Relaxed crystal structures

Mn2OIBr (I4mm), relaxed in r2SCAN:
{"group": "I4mm", "cell": {"a": 4.12, "c": 14.155}, "sites": [["Mn", "4b", 0, 0.5, 0], ["O", "2a", 0, 0, 0.9966], ["I", "2a", 0, 0, 0.6498], ["Br", "2a", 0, 0, 0.3684]]}

Mn2OICl (I4mm), relaxed in r2SCAN:
{"group": "I4mm", "cell": {"a": 4.11, "c": 13.484}, "sites": [["Mn", "4b", 0, 0.5, 0], ["O", "2a", 0, 0, 0.9937], ["I", "2a", 0, 0, 0.658], ["Cl", "2a", 0, 0, 0.3769]]}

Mn2OCl2 (Fdd2), relaxed in r2SCAN:
{"group": "Fdd2", "cell": {"a": 10.113, "b": 6.433, "c": 11.038}, "sites": [["Mn", "16b", 0.1317, 0.1008, 0.125], ["O", "8a", 0, 0, -0.0049], ["Cl", "16b", 0.3211, 0.9972, 0.9895]]}

Mn2OBr2 (Fddd), relaxed in r2SCAN:
{"group": "Fddd", "origin": 2, "cell": {"a": 6.796, "b": 10.367, "c": 11.198}, "sites": [["Mn", "16c", 0, 0, 0], ["O", "8a", 0.125, 0.125, 0.125], ["Br", "16f", 0.125, 0.4504, 0.125]]}

Mn2OCl2 (Fdd2), relaxed in HSE06:
{"group": "Fdd2", "cell": {"a": 10.209, "b": 6.582, "c": 11.025}, "sites": [["Mn", "16b", 0.132, 0.0989, 0.125], ["O", "8a", 0, 0, -0.0059], ["Cl", "16b", 0.3187, 0.9949, 0.9884]]}

Mn2OTe (P4/mmm), relaxed in r2SCAN:
{"group": "P4/mmm", "cell": {"a": 4.108, "c": 4.223}, "sites": [["Mn", "2e", 0, 0.5, 0.5], ["O", "1b", 0, 0, 0.5], ["Te", "1c", 0.5, 0.5, 0]]}

Mn2TeI2 (Cc), relaxed in r2SCAN:
{"group": "Cc", "cell": {"a": 12.245, "b": 7.601, "c": 7.897, "beta": 122.51}, "sites": [["Mn", "4a", 0.342, 0.1898, 0.026], ["Mn", "4a", 0.1532, 0.2604, 0.4481], ["Te", "4a", 0.3972, 0.1177, 0.7329], ["I", "4a", 0.2356, 0.5885, 0.7001], ["I", "4a", 0.074, 0.0897, 0.7183]]}

MnIBr (Pmn21), relaxed in r2SCAN:
{"group": "Pmn2_1", "cell": {"a": 4.049, "b": 6.874, "c": 6.468}, "sites": [["Mn", "2a", 0, 0.732, 0], ["I", "2a", 0, 0.0956, 0.2519], ["Br", "2a", 0, 0.4178, 0.7183]]}

Mn4O2I3Br (Amm2), relaxed in r2SCAN:
{"group": "Amm2", "cell": {"a": 5.839, "b": 5.839, "c": 14.847}, "sites": [["Mn", "8f", 0.2502, 0.2502, 0], ["O", "2b", 0.5, 0, 0.9985], ["O", "2a", 0, 0, 0.4985], ["I", "2a", 0, 0, 0.1428], ["I", "2b", 0.5, 0, 0.6426], ["I", "2b", 0.5, 0, 0.3568], ["Br", "2a", 0, 0, 0.8752]]}

Mn2OCl2 (P-3m1), relaxed in r2SCAN:
{"group": "P-3m1", "cell": {"a": 3.419, "c": 8.674}, "sites": [["O", "1a", 0, 0, 0], ["Mn", "2d", "1/3", "2/3", 0.1334], ["Cl", "2d", "1/3", "2/3", 0.6933]]}

Mn2OCl2 (F222), relaxed in r2SCAN:
{"group": "F222", "cell": {"a": 4.906, "b": 5.249, "c": 15.785}, "sites": [["Mn", "8g", 0, 0, 0.3115], ["O", "4c", 0.25, 0.25, 0.25], ["Cl", "8h", 0.25, 0.25, 0.5933]]}
